Relaxed crystal structures

AgTa2O6 (Pbcn), relaxed in r2SCAN:
{"group": "Pbcn", "cell": {"a": 14.856, "b": 5.751, "c": 5.208}, "sites": [["Ag", "4c", 0, 0.1752, 0.25], ["Ta", "8d", 0.1653, 0.3227, 0.7104], ["O", "8d", 0.1018, 0.4113, 0.3963], ["O", "8d", 0.0917, 0.099, 0.8226], ["O", "8d", 0.2586, 0.135, 0.5352]]}

AgNb2O6 (Pbcn), relaxed in r2SCAN:
{"group": "Pbcn", "cell": {"a": 14.844, "b": 5.771, "c": 5.201}, "sites": [["Ag", "4c", 0, 0.1789, 0.25], ["Nb", "8d", 0.1651, 0.3182, 0.7078], ["O", "8d", 0.101, 0.4118, 0.3969], ["O", "8d", 0.0915, 0.0983, 0.8214], ["O", "8d", 0.2584, 0.1353, 0.533]]}

AgBi2O6 (C2/m), relaxed in r2SCAN:
{"group": "C2/m", "cell": {"a": 5.766, "b": 9.314, "c": 4.749, "beta": 96.27}, "sites": [["Ag", "2a", 0, 0, 0], ["Bi", "4h", 0, 0.3317, 0.5], ["O", "4i", 0.6212, 0, 0.2648], ["O", "8j", 0.1608, 0.1758, 0.2598]]}

AgSb2O6 (C2/c), relaxed in r2SCAN:
{"group": "C2/c", "cell": {"a": 5.224, "b": 9.254, "c": 9.602, "beta": 92.42}, "sites": [["Ag", "4a", 0, 0, 0], ["Sb", "4e", 0, 0.3622, 0.25], ["Sb", "4e", 0, 0.6948, 0.25], ["O", "8f", 0.8062, 0.2155, 0.141], ["O", "8f", 0.3557, 0.0272, 0.1386], ["O", "8f", 0.8116, 0.8454, 0.1343]]}

AgSb2O6 (Imma), relaxed in r2SCAN:
{"group": "Imma", "cell": {"a": 7.094, "b": 7.297, "c": 10.351}, "sites": [["Ag", "4b", 0, 0, 0.5], ["Sb", "4a", 0, 0, 0], ["Sb", "4c", 0.25, 0.25, 0.25], ["O", "4e", 0, 0.25, 0.9345], ["O", "4e", 0, 0.25, 0.3189], ["O", "16j", 0.2124, 0.0525, 0.1202]]}
